Relaxed surfaces of Ba3Nb2S7 (I4/mmm)

Miller indices refer to the conventional cell with roughly a = 4.9 Å, c = 25.6 Å. A slab's termination, or an adsorbate's site, needn't be the most stable one. Unless it was free, the lattice is the bulk crystal's, which may come from another functional.

A (314) slab (21 Ba, 14 Nb and 49 S atoms), relaxed in r2SCAN+rVV10:
84
Lattice="13.1607 0 0 1.7669 15.1465 0 0 0 27.0193" pbc="T T F"
S 9.116 0.083 7.24
Nb 11.89 13.832 8.676
S 14.18 13.865 8.819
S 2.128 0.453 8.882
S 2.945 7.873 8.903
S 11.057 11.693 8.942
Ba 5.292 10.023 9.115
S 10.658 3.976 9.177
Ba 13.217 6.107 9.408
Ba 8.172 2.196 9.533
S 8.297 9.805 9.604
Nb 3.375 13.617 9.839
Nb 10.642 9.517 10.12
S 2.686 11.228 10.157
S 2.023 3.696 10.261
S 13.068 9.193 10.291
S 5.64 12.947 10.315
Ba 12.502 1.723 10.572
Ba 4.45 5.75 10.583
S 10.354 7.206 10.554
S 11.355 14.727 10.693
S 7.481 5.086 10.883
Nb 2.19 8.945 10.947
Ba 8.661 12.717 11.046
Nb 9.999 4.944 11.339
Ba 3.543 1.147 11.772
S 4.781 8.708 11.822
S 1.826 6.76 11.949
S 2.735 14.225 11.911
S 12.303 4.693 12.02
Ba 13.217 12.18 12
S 6.607 0.759 12.209
S 9.579 2.713 12.198
S 10.485 10.336 12.23
Ba 7.837 8.168 12.41
Nb 1.468 4.422 12.552
Nb 9.097 0.459 12.921
Ba 4.382 11.695 13.157
S 1.016 2.185 13.334
S 3.929 4.149 13.257
S 1.769 9.794 13.284
S 11.394 0.206 13.51
Ba 12.277 7.779 13.51
S 9.624 5.764 13.735
S 10.378 13.374 13.685
S 7.465 11.41 13.762
Ba 7.011 3.864 13.862
Nb 2.297 15.099 14.098
Nb 9.926 11.137 14.467
Ba 3.557 7.391 14.609
S 0.909 5.223 14.789
S 1.815 12.846 14.822
S 4.787 14.8 14.81
Ba 11.338 3.379 15.019
S 12.251 10.866 14.999
S 8.659 1.333 15.109
S 9.567 8.798 15.07
S 6.613 6.85 15.197
Ba 7.851 14.412 15.247
Nb 1.394 10.615 15.68
Ba 2.733 2.842 15.973
Nb 9.203 6.614 16.072
S 3.913 10.473 16.136
S 13.199 0.832 16.327
Ba 6.944 9.809 16.436
Ba 12.053 13.836 16.447
S 1.04 8.353 16.465
S 5.753 2.611 16.705
S 11.487 6.366 16.728
S 9.37 11.863 16.759
S 8.708 4.33 16.863
Nb 0.752 6.042 16.9
Nb 8.019 1.941 17.18
S 3.097 5.754 17.416
Ba 3.221 13.362 17.486
Ba 11.338 9.452 17.611
S 13.897 11.583 17.842
Ba 6.102 5.536 17.904
S 13.497 3.866 18.078
S 8.449 7.686 18.116
S 9.266 15.106 18.137
S 10.375 1.694 18.2
Nb 12.664 1.726 18.343
S 0.511 0.33 19.779

A (211) slab (15 Ba, 10 Nb and 35 S atoms), relaxed in r2SCAN+rVV10 with the first 24 atoms held:
60
Lattice="10.7828 0 0 3.2349 12.757 0 0 0 26.3389" pbc="T T F"
S 9.705 0.273 11.123
S 7.548 10.609 11.329
Nb 12.939 10.603 11.329
S 2.157 8.071 11.544
Ba 2.157 5.003 11.804
S 7.548 2.786 11.992
Ba 2.157 0.365 12.198
S 10.783 10.7 12.403
Ba 5.391 8.483 12.591
S 5.391 5.415 12.851
Nb 5.391 2.883 13.066
S 10.783 2.877 13.067
S 5.391 0.456 13.272
S 3.235 10.792 13.478
Nb 8.626 10.786 13.478
S 8.626 8.254 13.693
Ba 8.626 5.186 13.953
S 3.235 2.968 14.141
Ba 8.626 0.547 14.347
S 6.47 10.883 14.552
Ba 11.861 8.665 14.74
S 11.861 5.597 15
Nb 1.078 3.065 15.215
S 6.47 3.059 15.216
S 2.914 1.343 7.195
S 8.026 10.963 7.844
Ba 10.621 0.383 8.138
S 3.583 5.104 8.408
S 8.385 2.365 8.72
Ba 3.227 8.176 8.669
Nb 3.034 2.886 8.803
S 11.913 10.395 8.993
S 6.427 7.797 9.298
Nb 6.631 10.103 9.342
S 0.999 2.797 9.748
Ba 6.577 4.696 9.803
S 4.418 10.825 9.776
Ba 6.637 0.035 10.122
S 4.39 2.358 10.64
Ba 9.801 8.335 10.631
S 9.641 5.269 10.793
Nb 9.603 2.749 10.889
S 1.078 0.613 15.37
S 9.668 11.029 15.617
S 4.344 8.427 15.679
Nb 4.462 10.961 15.824
Ba 4.349 5.328 16.047
S 9.671 3.014 16.451
Ba 4.107 0.92 16.572
Ba 7.48 8.82 16.73
S 12.975 11.007 16.804
S 7.751 5.734 17.07
Nb 7.349 3.242 17.276
S 2.19 3.417 17.359
Nb 10.852 11.153 17.524
S 5.643 11.163 17.792
S 7.3 0.716 17.855
Ba 10.725 5.523 17.866
S 10.254 9.085 18.435
S 5.551 3.579 18.587

A (112) slab (12 Ba, 8 Nb and 28 S atoms), relaxed in r2SCAN+rVV10:
48
Lattice="6.8197 0 0 0 13.1607 0 0 0 28.2591" pbc="T T F"
S 0 7.93 7.492
S 0 11.954 7.687
Ba 3.41 7.858 8.243
S 1.733 2.122 8.272
S 5.086 2.122 8.272
Nb 0 9.932 8.644
Ba 3.41 12.72 9.217
Nb 0 2.062 9.724
S 1.774 9.798 10.088
S 5.046 9.798 10.088
Ba 3.41 3.518 10.631
S 0 4.112 10.79
S 3.41 6.672 10.964
Ba 0 7.097 11.346
S 1.591 0.879 11.394
S 5.228 0.879 11.394
Nb 3.41 9.143 11.903
S 3.41 11.412 12.542
Ba 0 11.474 12.591
Nb 3.41 0.524 13.179
S 1.696 8.609 13.457
S 5.124 8.609 13.457
Ba 0 2.649 13.692
S 3.41 3.038 13.736
S 0 5.705 14.523
Ba 3.41 6.094 14.567
S 1.714 0.135 14.802
S 5.106 0.135 14.802
Nb 0 8.219 15.081
Ba 3.41 10.43 15.668
S 0 10.492 15.717
Nb 0 12.761 16.356
Ba 3.41 1.647 16.914
S 1.819 7.864 16.866
S 5.001 7.864 16.866
S 0 2.071 17.295
S 3.41 4.632 17.469
Ba 0 5.225 17.628
S 1.636 12.106 18.171
S 5.183 12.106 18.171
Nb 3.41 6.682 18.535
Ba 0 9.185 19.042
Nb 3.41 11.972 19.615
Ba 0 0.886 20.016
S 1.677 6.622 19.987
S 5.143 6.622 19.987
S 3.41 9.95 20.572
S 3.41 0.813 20.767

A (318) slab (24 Ba, 16 Nb and 56 S atoms), relaxed in r2SCAN+rVV10 with the first 48 atoms held:
96
Lattice="14.8227 0 0 -4.7064 14.5048 0 0 0 29.73" pbc="T T F"
S 0.346 4.922 12.206
Ba 2.202 10.334 12.164
S 6.072 5.978 12.439
S 3.718 13.23 12.439
Nb 9.067 14.164 12.482
Ba 10.116 1.679 12.803
S 7.763 8.932 12.803
Nb 6.459 3.699 13.124
S 11.808 4.633 13.167
S 9.455 11.885 13.167
Ba -1.499 7.53 13.442
S 0.358 12.942 13.399
Ba 2.986 5.779 13.538
S 1.13 0.367 13.581
S 6.856 1.423 13.814
S 4.503 8.675 13.814
Nb 9.852 9.609 13.857
S 8.547 4.377 14.178
Ba 6.194 11.629 14.178
S 12.592 0.078 14.541
S 10.239 7.33 14.541
Nb 2.537 13.649 14.499
Ba -0.714 2.975 14.817
S 1.142 8.386 14.774
Ba 3.771 1.224 14.913
S -2.792 10.316 14.956
S 5.287 4.12 15.189
Nb 10.636 5.054 15.231
S 2.934 11.373 15.189
Ba 6.979 7.074 15.552
S 4.625 14.326 15.552
S 11.023 2.775 15.916
Nb 3.321 9.094 15.873
S 8.67 10.028 15.916
S 1.926 3.831 16.149
Ba 10.186 12.924 16.192
S 12.815 5.761 16.331
Ba -0.151 11.173 16.288
Nb 11.421 0.499 16.606
S 3.718 6.818 16.563
S 1.365 14.07 16.563
Ba 7.763 2.519 16.927
S 5.41 9.771 16.927
Nb 4.105 4.538 17.248
S 9.455 5.473 17.291
S 7.101 12.725 17.291
S -1.996 13.781 17.524
Ba 10.971 8.369 17.566
S 9.041 4.075 7.638
S 5.992 2.134 8.321
Nb 8.168 2.505 8.879
S 9.39 0.582 9.405
S 2.626 12.245 9.474
Ba 5.455 5.087 9.595
S 12.196 5.41 9.722
S 7.098 7.777 9.706
Ba 8.488 10.803 10.42
Nb 4.675 12.784 10.46
S -4.341 13.646 10.452
S 3.501 7.45 10.777
S 5.268 10.521 10.847
Ba 6.159 0.327 10.947
Ba 1.479 1.957 10.978
S 7.962 3.461 11.013
S 6.963 13.442 11.337
S 13.243 1.926 11.444
Nb 13.103 4.241 11.375
Ba 9.362 6.395 11.509
Nb 5.621 8.23 11.563
S 11.156 9.201 11.695
S 4.284 2.937 11.891
Ba -2.482 12.088 12.32
Ba 0.832 6.615 17.409
S 13.595 1.261 17.839
S 2.017 9.502 18.035
Nb 7.552 10.473 18.167
Ba 3.811 12.308 18.221
S 4.637 2.273 18.286
S 6.21 5.261 18.393
Nb 0.07 14.462 18.355
S 9.918 0.738 18.717
Ba 1.577 2.241 18.752
Ba 11.721 3.871 18.783
S 7.904 8.182 18.883
S 9.672 11.253 18.953
S 2.691 5.057 19.278
Nb 8.497 5.919 19.27
Ba 4.685 7.9 19.31
S 6.075 10.926 20.024
S 0.977 13.293 20.008
Ba 7.718 13.616 20.135
S 8.489 3.616 20.325
S 10.547 6.458 20.256
Nb 9.712 1.694 20.851
S 11.887 2.065 21.409
S 8.838 0.123 22.092

A (114) slab (12 Ba, 8 Nb and 28 S atoms), relaxed in r2SCAN+rVV10:
48
Lattice="6.8197 0 0 3.4098 14.4252 0 0 0 29.5198" pbc="T T F"
S 6.82 8.95 7.136
Nb 6.82 9.162 9.308
Ba 3.41 2.323 9.829
S 5.045 14.379 9.986
S 8.594 14.379 9.986
S 6.82 11.332 10.111
S 5.049 8.163 10.369
S 8.59 8.163 10.369
Ba 3.41 11.521 10.412
S 3.41 5.054 11.079
Ba 6.82 5.648 11.337
Nb 6.82 13.531 11.334
Nb 3.41 7.421 12.078
Ba 6.82 0.738 12.687
S 3.41 1.197 12.723
S 5.14 12.519 12.895
S 8.499 12.519 12.895
S 3.41 9.599 13.078
Ba 6.82 9.665 13.232
S 1.701 6.789 13.648
S 5.119 6.789 13.648
S 6.82 3.654 13.816
Ba 3.41 3.958 14.104
Nb 3.41 11.594 14.374
Nb 6.82 5.972 15.146
Ba 6.82 13.608 15.416
S 3.41 13.912 15.704
S 5.111 10.777 15.872
S 8.529 10.777 15.872
Ba 3.41 7.901 16.288
S 6.82 7.967 16.441
S 1.73 5.047 16.625
S 5.09 5.047 16.625
S 3.41 1.944 16.797
Ba 6.82 2.403 16.833
Nb 6.82 10.145 17.442
Nb 3.41 4.035 18.186
Ba 3.41 11.918 18.183
S 6.82 12.512 18.44
Ba 6.82 6.045 19.107
S 5.18 9.403 19.151
S 8.459 9.403 19.151
S 3.41 6.234 19.409
S 1.635 3.187 19.534
S 5.184 3.187 19.534
Ba 3.41 0.818 19.691
Nb 3.41 8.404 20.212
S 3.41 8.616 22.384
